Relaxed surfaces of Ce2Ni5Cu5 (Pmmm)

Miller indices refer to the conventional cell with roughly a = 3.9 Å, b = 5.0 Å, c = 8.7 Å. A slab's termination, or an adsorbate's site, needn't be the most stable one. Unless it was free, the lattice is the bulk crystal's, which may come from another functional.

A (100) slab (12 Ce, 30 Cu and 30 Ni atoms, net moment 6.3 μB), relaxed in RPBE with the first 36 atoms held:
72
Lattice="8.7845 0 0 0 10.2183 0 0 0 25.6104" pbc="T T F"
Cu 2.939 0 6.443
Cu 5.845 0 6.443
Cu 1.454 2.555 6.427
Cu 7.331 2.555 6.427
Cu 2.939 5.109 6.443
Cu 5.845 5.109 6.443
Cu 1.454 7.664 6.427
Cu 7.331 7.664 6.427
Ce 0 0 6.819
Ce 0 5.109 6.819
Ce 4.392 2.555 6.943
Ce 4.392 7.664 6.943
Ni 4.392 0 8.509
Ni 2.198 1.269 8.499
Ni 6.587 1.269 8.499
Cu 0 2.555 8.524
Ni 2.198 3.84 8.499
Ni 6.587 3.84 8.499
Ni 4.392 5.109 8.509
Ni 2.198 6.378 8.499
Ni 6.587 6.378 8.499
Cu 0 7.664 8.524
Ni 2.198 8.949 8.499
Ni 6.587 8.949 8.499
Ce 0 0 10.552
Cu 2.927 0 10.552
Cu 5.857 0 10.552
Cu 1.489 2.555 10.552
Ce 4.392 2.555 10.552
Cu 7.295 2.555 10.552
Ce 0 5.109 10.552
Cu 2.927 5.109 10.552
Cu 5.857 5.109 10.552
Cu 1.489 7.664 10.552
Ce 4.392 7.664 10.552
Cu 7.295 7.664 10.552
Ni 4.392 0 12.523
Ni 2.21 1.278 12.534
Ni 6.575 1.278 12.534
Ni 2.21 3.831 12.534
Ni 6.575 3.831 12.534
Ni 4.392 5.109 12.523
Ni 2.21 6.387 12.534
Ni 6.575 6.387 12.534
Ni 2.21 8.941 12.534
Ni 6.575 8.941 12.534
Cu 0 2.555 12.554
Cu 0 7.664 12.554
Cu 2.93 0 14.514
Cu 5.854 0 14.514
Cu 1.477 2.555 14.544
Cu 7.308 2.555 14.544
Cu 2.93 5.109 14.514
Cu 5.854 5.109 14.514
Cu 1.477 7.664 14.544
Cu 7.308 7.664 14.544
Ce 0 0 14.843
Ce 0 5.109 14.843
Ce 4.392 2.555 14.927
Ce 4.392 7.664 14.927
Ni 4.392 0 16.488
Ni 2.228 1.279 16.494
Ni 6.557 1.279 16.494
Ni 2.228 3.83 16.494
Ni 6.557 3.83 16.494
Ni 4.392 5.109 16.488
Ni 2.228 6.388 16.494
Ni 6.557 6.388 16.494
Ni 2.228 8.94 16.494
Ni 6.557 8.94 16.494
Cu 0 2.555 16.621
Cu 0 7.664 16.621

A (100) slab with CH3 added as an adsorbate (1 C, 12 Ce, 30 Cu, 3 H and 30 Ni atoms, net moment 6.3 μB), relaxed in RPBE with the first 36 atoms held:
76
Lattice="8.7845 0 0 0 10.2183 0 0 0 25.6104" pbc="T T F"
Cu 2.939 0 6.443
Cu 5.845 0 6.443
Cu 1.454 2.555 6.427
Cu 7.331 2.555 6.427
Cu 2.939 5.109 6.443
Cu 5.845 5.109 6.443
Cu 1.454 7.664 6.427
Cu 7.331 7.664 6.427
Ce 0 0 6.819
Ce 0 5.109 6.819
Ce 4.392 2.555 6.943
Ce 4.392 7.664 6.943
Ni 4.392 0 8.509
Ni 2.198 1.269 8.499
Ni 6.587 1.269 8.499
Cu 0 2.555 8.524
Ni 2.198 3.84 8.499
Ni 6.587 3.84 8.499
Ni 4.392 5.109 8.509
Ni 2.198 6.378 8.499
Ni 6.587 6.378 8.499
Cu 0 7.664 8.524
Ni 2.198 8.949 8.499
Ni 6.587 8.949 8.499
Ce 0 0 10.552
Cu 2.927 0 10.552
Cu 5.857 0 10.552
Cu 1.489 2.555 10.552
Ce 4.392 2.555 10.552
Cu 7.295 2.555 10.552
Ce 0 5.109 10.552
Cu 2.927 5.109 10.552
Cu 5.857 5.109 10.552
Cu 1.489 7.664 10.552
Ce 4.392 7.664 10.552
Cu 7.295 7.664 10.552
Ni 4.381 0 12.526
Ni 2.207 1.272 12.536
Ni 6.576 1.273 12.543
Ni 2.206 3.829 12.54
Ni 6.573 3.831 12.524
Ni 4.396 5.109 12.522
Ni 2.206 6.389 12.54
Ni 6.573 6.388 12.524
Ni 2.208 8.946 12.536
Ni 6.576 8.945 12.543
Cu 0.003 2.556 12.555
Cu 0.003 7.662 12.555
Cu 2.912 -0.001 14.544
Cu 5.785 -0.001 14.52
Cu 7.308 2.587 14.532
Cu 2.949 5.108 14.502
Cu 5.881 5.109 14.508
Cu 7.308 7.632 14.532
Cu 1.492 2.501 14.551
Cu 1.492 7.718 14.551
Ce 8.721 0 14.794
Ce 0.042 5.109 14.834
Ce 4.398 2.568 14.898
Ce 4.398 7.648 14.896
Ni 6.582 1.275 16.459
Ni 2.211 3.842 16.467
Ni 6.555 3.83 16.49
Ni 4.392 5.109 16.471
Ni 2.211 6.375 16.466
Ni 6.555 6.388 16.489
Ni 6.581 8.943 16.459
Ni 4.411 0.001 16.558
Ni 2.222 1.298 16.563
Cu 8.779 2.561 16.6
Cu 8.779 7.658 16.601
Ni 2.222 8.92 16.563
C 2.934 0 18.05
H 3.943 0.003 18.53
H 2.399 0.887 18.486
H 2.405 9.327 18.484
